Relaxed crystal structures

ScNiAl2 (Cmcm), relaxed in PBEsol:
{"group": "Cmcm", "cell": {"a": 3.975, "b": 9.442, "c": 6.637}, "sites": [["Sc", "4c", 0, 0.0668, 0.25], ["Ni", "4c", 0, 0.7898, 0.25], ["Al", "8f", 0, 0.3534, 0.0507]]}

Sc5Cu2In4 (Pbam), relaxed in r2SCAN:
{"group": "Pbam", "cell": {"a": 7.614, "b": 17.185, "c": 3.402}, "sites": [["Sc", "2a", 0, 0, 0], ["Sc", "4g", 0.1246, 0.4184, 0], ["Sc", "4g", 0.2565, 0.7194, 0], ["Cu", "4h", 0.0321, 0.3042, 0.5], ["In", "4h", 0.078, 0.8487, 0.5], ["In", "4h", 0.204, 0.5685, 0.5]]}
